Relaxed structures: Fm-3m LiF(100) on P4/nmm BiOBr(001)

10 cells of LiF(100) on 5 of BiOBr(001), with [021] along [120]; the film is strained by −1.0% and −1.0% in the plane and +0.9% along its normal. The learned potential PET-MAD placed the film on the substrate, for up to three pairs of terminations. DFT then relaxed up to 6 Å on each side of the interface, with the rest of the substrate held and the rest of the film rigid, and the same atoms of each slab alone.

The interface (30 Bi, 30 Br, 90 F, 90 Li and 30 O atoms), relaxed in r2SCAN+rVV10:
270
Lattice="3.9257 7.8514 0 -7.8514 3.9257 0 0 0 56" pbc="T T F"
Br -5.892 3.93 7.472
Br -1.967 3.93 7.472
Br 1.959 3.93 7.472
Br -1.967 7.856 7.472
Br 1.959 7.856 7.472
Bi -0.006 1.962 9.065
Bi -3.932 5.888 9.065
Bi -0.006 5.888 9.065
Bi -3.932 9.814 9.065
Bi -0.006 9.814 9.065
O -0.003 0.003 10.306
O -1.966 1.964 10.306
O -3.929 3.929 10.306
O -0.003 3.929 10.306
O -5.891 5.89 10.306
O -1.966 5.89 10.306
O 1.96 5.89 10.306
O -3.928 7.854 10.306
O -0.003 7.854 10.306
O -1.966 9.815 10.306
Bi -5.891 3.929 11.552
Bi -1.965 3.929 11.552
Bi 1.96 3.929 11.552
Bi -1.966 7.854 11.552
Bi 1.96 7.854 11.552
Br -3.926 1.963 13.092
Br 0 1.963 13.092
Br -3.926 5.889 13.092
Br 0 5.889 13.092
Br -3.926 9.814 13.092
Br -5.889 3.926 15.646
Br -1.963 3.926 15.646
Br 1.963 3.926 15.646
Br -1.963 7.851 15.646
Br 1.963 7.851 15.646
Bi -3.926 1.963 17.194
Bi 0 1.963 17.194
Bi -3.926 5.889 17.194
Bi 0 5.889 17.194
Bi -3.926 9.814 17.194
O 0 0 18.442
O -1.963 1.963 18.442
O -3.926 3.926 18.442
O 0 3.926 18.442
O -5.889 5.889 18.442
O -1.963 5.889 18.442
O 1.963 5.889 18.442
O -3.926 7.851 18.442
O 0 7.851 18.442
O -1.963 9.814 18.442
Bi -5.889 3.926 19.691
Bi -1.963 3.926 19.691
Bi 1.963 3.926 19.691
Bi -1.963 7.851 19.691
Bi 1.963 7.851 19.691
Br -3.926 1.963 21.238
Br 0 1.963 21.238
Br -3.926 5.889 21.238
Br 0 5.889 21.238
Br -3.926 9.814 21.238
Br -5.889 3.926 23.792
Br -1.963 3.926 23.792
Br 1.963 3.926 23.792
Br -1.963 7.851 23.792
Br 1.963 7.851 23.792
Bi -3.925 1.963 25.339
Bi 0 1.962 25.339
Bi -3.926 5.887 25.337
Bi -0.001 5.889 25.339
Bi -3.926 9.812 25.339
O -1.962 1.96 26.58
O -3.927 3.926 26.579
O 0 3.925 26.577
O -5.887 5.89 26.578
O -1.964 5.888 26.578
O 1.962 5.89 26.58
O -3.925 7.849 26.579
O 0.001 7.852 26.581
O 3.923 7.85 26.58
O -1.962 9.814 26.577
Bi -5.884 3.921 27.826
Bi -1.961 3.931 27.827
Bi 1.958 3.921 27.823
Bi -1.968 7.853 27.825
Bi 1.964 7.853 27.815
Br -3.937 1.974 29.386
Br 0.005 1.975 29.385
Br -3.921 5.883 29.393
Br -0.012 5.873 29.382
Br -3.91 9.808 29.382
F 0.108 3.786 32.441
F -2.635 4.17 32.409
F -5.397 4.563 32.413
F -2.242 6.931 32.418
F -5.004 7.326 32.423
F -1.859 9.67 32.44
F -0.291 1.022 32.478
Li -1.459 2.601 32.513
Li -4.21 2.993 32.489
Li 1.673 4.966 32.529
Li -1.067 5.357 32.496
Li -3.82 5.747 32.465
Li -6.571 6.136 32.497
F 0.508 6.542 32.488
Li -0.674 8.104 32.521
Li -3.431 8.498 32.504
F 0.903 9.271 32.472
F -4.616 10.069 32.494
Li -3.039 11.237 32.522
Li 2.07 7.708 32.558
Li -0.283 1.036 34.477
F -1.463 2.611 34.475
F -4.211 3.002 34.463
Li 0.105 3.783 34.468
Li -2.643 4.178 34.457
Li -5.387 4.569 34.459
F 1.674 4.955 34.484
F -1.077 5.353 34.467
F -3.82 5.745 34.45
F -6.563 6.138 34.467
Li 0.496 6.531 34.48
Li -2.252 6.922 34.461
Li -4.996 7.313 34.462
F 2.069 7.711 34.5
F -0.684 8.104 34.479
F -3.426 8.488 34.47
Li 0.891 9.283 34.476
Li -1.856 9.672 34.468
Li -4.604 10.062 34.482
F -3.028 11.241 34.48
F -0.284 1.037 36.477
Li -1.465 2.608 36.481
Li -4.213 3 36.48
F 0.105 3.783 36.474
F -2.644 4.178 36.471
F -5.387 4.57 36.471
Li 1.676 4.958 36.483
Li -1.074 5.353 36.48
Li -3.82 5.746 36.478
Li -6.566 6.139 36.48
F 0.495 6.53 36.478
F -2.252 6.922 36.472
F -4.996 7.313 36.472
Li 2.069 7.71 36.485
Li -0.682 8.102 36.482
Li -3.426 8.492 36.481
F 0.89 9.283 36.477
F -1.856 9.672 36.474
F -4.603 10.062 36.478
Li -3.032 11.242 36.482
Li -0.287 1.035 38.48
F -1.464 2.605 38.48
F -4.212 2.998 38.48
Li 0.106 3.783 38.48
Li -2.642 4.176 38.48
Li -5.39 4.568 38.48
F 1.676 4.961 38.48
F -1.072 5.353 38.48
F -3.82 5.746 38.48
F -6.568 6.138 38.48
Li 0.499 6.531 38.48
Li -2.249 6.924 38.48
Li -4.997 7.316 38.48
F 2.069 7.709 38.48
F -0.679 8.101 38.48
F -3.427 8.494 38.48
Li 0.891 9.279 38.48
Li -1.857 9.672 38.48
Li -4.605 10.064 38.48
F -3.035 11.242 38.48
F -0.287 1.035 40.481
Li -1.464 2.605 40.481
Li -4.212 2.998 40.481
F 0.106 3.783 40.481
F -2.642 4.176 40.481
F -5.39 4.568 40.481
Li 1.676 4.961 40.481
Li -1.072 5.353 40.481
Li -3.82 5.746 40.481
Li -6.568 6.138 40.481
F 0.499 6.531 40.481
F -2.249 6.924 40.481
F -4.997 7.316 40.481
Li 2.069 7.709 40.481
Li -0.679 8.101 40.481
Li -3.427 8.494 40.481
F 0.891 9.279 40.481
F -1.857 9.672 40.481
F -4.605 10.064 40.481
Li -3.035 11.242 40.481
Li -0.287 1.035 42.483
F -1.464 2.605 42.483
F -4.212 2.998 42.483
Li 0.106 3.783 42.483
Li -2.642 4.176 42.483
Li -5.39 4.568 42.483
F 1.676 4.961 42.483
F -1.072 5.353 42.483
F -3.82 5.746 42.483
F -6.568 6.138 42.483
Li 0.499 6.531 42.483
Li -2.249 6.924 42.483
Li -4.997 7.316 42.483
F 2.069 7.709 42.483
F -0.679 8.101 42.483
F -3.427 8.494 42.483
Li 0.891 9.279 42.483
Li -1.857 9.672 42.483
Li -4.605 10.064 42.483
F -3.035 11.242 42.483
F -0.287 1.035 44.484
Li -1.464 2.605 44.484
Li -4.212 2.998 44.484
F 0.106 3.783 44.484
F -2.642 4.176 44.484
F -5.39 4.568 44.484
Li 1.676 4.961 44.484
Li -1.072 5.353 44.484
Li -3.82 5.746 44.484
Li -6.568 6.138 44.484
F 0.499 6.531 44.484
F -2.249 6.924 44.484
F -4.997 7.316 44.484
Li 2.069 7.709 44.484
Li -0.679 8.101 44.484
Li -3.427 8.494 44.484
F 0.891 9.279 44.484
F -1.857 9.672 44.484
F -4.605 10.064 44.484
Li -3.035 11.242 44.484
Li -0.283 1.036 46.498
F -1.462 2.605 46.489
F -4.21 2.998 46.489
Li 0.109 3.784 46.498
Li -2.639 4.177 46.498
Li -5.386 4.569 46.498
F 1.679 4.961 46.489
F -1.069 5.353 46.489
F -3.817 5.746 46.489
F -6.565 6.138 46.489
Li 0.502 6.532 46.498
Li -2.246 6.925 46.498
Li -4.994 7.317 46.498
F 2.072 7.709 46.489
F -0.676 8.101 46.489
F -3.424 8.494 46.489
Li 0.895 9.28 46.498
Li -1.853 9.673 46.498
Li -4.601 10.065 46.498
F -3.032 11.242 46.489
Li -1.463 2.604 48.445
Li -4.21 2.997 48.445
Li 1.678 4.959 48.445
Li -1.07 5.352 48.445
Li -3.818 5.745 48.445
Li -6.566 6.137 48.445
Li 2.071 7.707 48.445
Li -0.677 8.1 48.445
Li -3.425 8.493 48.445
Li -3.033 11.241 48.445
F -0.282 1.035 48.528
F 0.111 3.783 48.528
F -2.637 4.176 48.528
F -5.386 4.568 48.528
F 0.503 6.531 48.528
F -2.245 6.924 48.528
F -4.993 7.316 48.528
F 0.896 9.279 48.528
F -1.852 9.672 48.528
F -4.6 10.064 48.528

The strained slab of Fm-3m LiF(100) alone (90 F and 90 Li atoms), relaxed in r2SCAN+rVV10:
180
Lattice="3.9257 7.8514 0 -7.8514 3.9257 0 0 0 30.24" pbc="T T F"
F -0.286 1.034 7.088
Li -1.464 2.603 7.147
Li -4.213 2.996 7.147
F 0.107 3.782 7.088
F -2.642 4.174 7.088
F -5.389 4.567 7.088
Li 1.676 4.959 7.147
Li -1.073 5.352 7.147
Li -3.819 5.744 7.148
Li -6.567 6.136 7.147
F 0.499 6.53 7.088
F -2.249 6.923 7.087
F -4.997 7.315 7.088
Li 2.069 7.707 7.147
Li -0.679 8.099 7.147
Li -3.427 8.491 7.146
F 0.892 9.278 7.088
F -1.856 9.671 7.088
F -4.604 10.063 7.087
Li -3.035 11.24 7.147
Li -0.287 1.034 9.101
F -1.464 2.605 9.113
F -4.212 2.997 9.113
Li 0.105 3.783 9.101
Li -2.642 4.173 9.102
Li -5.391 4.567 9.101
F 1.677 4.96 9.113
F -1.071 5.353 9.113
F -3.82 5.745 9.113
F -6.567 6.138 9.113
Li 0.498 6.53 9.101
Li -2.249 6.924 9.106
Li -4.997 7.315 9.102
F 2.069 7.708 9.113
F -0.679 8.101 9.113
F -3.427 8.493 9.113
Li 0.89 9.278 9.101
Li -1.858 9.67 9.101
Li -4.606 10.063 9.101
F -3.034 11.241 9.113
F -0.287 1.035 11.115
Li -1.466 2.605 11.115
Li -4.215 2.998 11.115
F 0.105 3.783 11.116
F -2.642 4.176 11.115
F -5.391 4.568 11.116
Li 1.675 4.961 11.116
Li -1.073 5.352 11.115
Li -3.822 5.745 11.115
Li -6.569 6.138 11.115
F 0.498 6.531 11.116
F -2.25 6.924 11.115
F -4.998 7.316 11.116
Li 2.067 7.708 11.115
Li -0.68 8.101 11.117
Li -3.429 8.494 11.116
F 0.89 9.279 11.116
F -1.858 9.671 11.116
F -4.606 10.064 11.116
Li -3.037 11.242 11.115
Li -0.288 1.036 13.119
F -1.466 2.606 13.119
F -4.214 2.999 13.119
Li 0.104 3.784 13.119
Li -2.644 4.176 13.119
Li -5.392 4.569 13.119
F 1.675 4.962 13.119
F -1.074 5.354 13.119
F -3.821 5.747 13.119
F -6.569 6.139 13.119
Li 0.497 6.532 13.119
Li -2.251 6.924 13.119
Li -4.999 7.317 13.119
F 2.067 7.71 13.119
F -0.681 8.102 13.119
F -3.429 8.495 13.119
Li 0.889 9.28 13.119
Li -1.859 9.672 13.119
Li -4.607 10.065 13.119
F -3.036 11.243 13.119
F -0.288 1.036 15.121
Li -1.466 2.606 15.121
Li -4.214 2.999 15.121
F 0.104 3.784 15.121
F -2.644 4.176 15.121
F -5.392 4.569 15.121
Li 1.675 4.962 15.121
Li -1.074 5.354 15.121
Li -3.821 5.747 15.121
Li -6.569 6.139 15.121
F 0.497 6.532 15.121
F -2.251 6.924 15.121
F -4.999 7.317 15.121
Li 2.067 7.71 15.121
Li -0.681 8.102 15.121
Li -3.429 8.495 15.121
F 0.889 9.28 15.121
F -1.859 9.672 15.121
F -4.607 10.065 15.121
Li -3.036 11.243 15.121
Li -0.288 1.036 17.122
F -1.466 2.606 17.122
F -4.214 2.999 17.122
Li 0.104 3.784 17.122
Li -2.644 4.176 17.122
Li -5.392 4.569 17.122
F 1.675 4.962 17.122
F -1.074 5.354 17.122
F -3.821 5.747 17.122
F -6.569 6.139 17.122
Li 0.497 6.532 17.122
Li -2.251 6.924 17.122
Li -4.999 7.317 17.122
F 2.067 7.71 17.122
F -0.681 8.102 17.122
F -3.429 8.495 17.122
Li 0.889 9.28 17.122
Li -1.859 9.672 17.122
Li -4.607 10.065 17.122
F -3.036 11.243 17.122
F -0.288 1.036 19.124
Li -1.466 2.606 19.124
Li -4.214 2.999 19.124
F 0.104 3.784 19.124
F -2.644 4.176 19.124
F -5.392 4.569 19.124
Li 1.675 4.962 19.124
Li -1.074 5.354 19.124
Li -3.821 5.747 19.124
Li -6.569 6.139 19.124
F 0.497 6.532 19.124
F -2.251 6.924 19.124
F -4.999 7.317 19.124
Li 2.067 7.71 19.124
Li -0.681 8.102 19.124
Li -3.429 8.495 19.124
F 0.889 9.28 19.124
F -1.859 9.672 19.124
F -4.607 10.065 19.124
Li -3.036 11.243 19.124
Li -0.285 1.037 21.138
F -1.463 2.606 21.128
F -4.211 2.998 21.128
Li 0.108 3.785 21.138
Li -2.64 4.178 21.138
Li -5.388 4.57 21.138
F 1.677 4.961 21.128
F -1.071 5.354 21.128
F -3.819 5.747 21.128
F -6.567 6.139 21.128
Li 0.5 6.533 21.138
Li -2.248 6.926 21.138
Li -4.996 7.318 21.138
F 2.07 7.709 21.128
F -0.678 8.102 21.128
F -3.426 8.495 21.128
Li 0.893 9.281 21.138
Li -1.855 9.674 21.138
Li -4.603 10.066 21.138
F -3.034 11.242 21.128
Li -1.464 2.605 23.085
Li -4.212 2.997 23.085
Li 1.676 4.96 23.085
Li -1.072 5.353 23.085
Li -3.82 5.745 23.085
Li -6.568 6.138 23.085
Li 2.069 7.708 23.085
Li -0.679 8.101 23.085
Li -3.427 8.493 23.085
Li -3.035 11.241 23.085
F -0.284 1.036 23.167
F 0.109 3.784 23.167
F -2.639 4.176 23.167
F -5.387 4.569 23.167
F 0.501 6.532 23.167
F -2.247 6.924 23.167
F -4.995 7.317 23.167
F 0.894 9.28 23.167
F -1.854 9.672 23.167
F -4.602 10.065 23.167
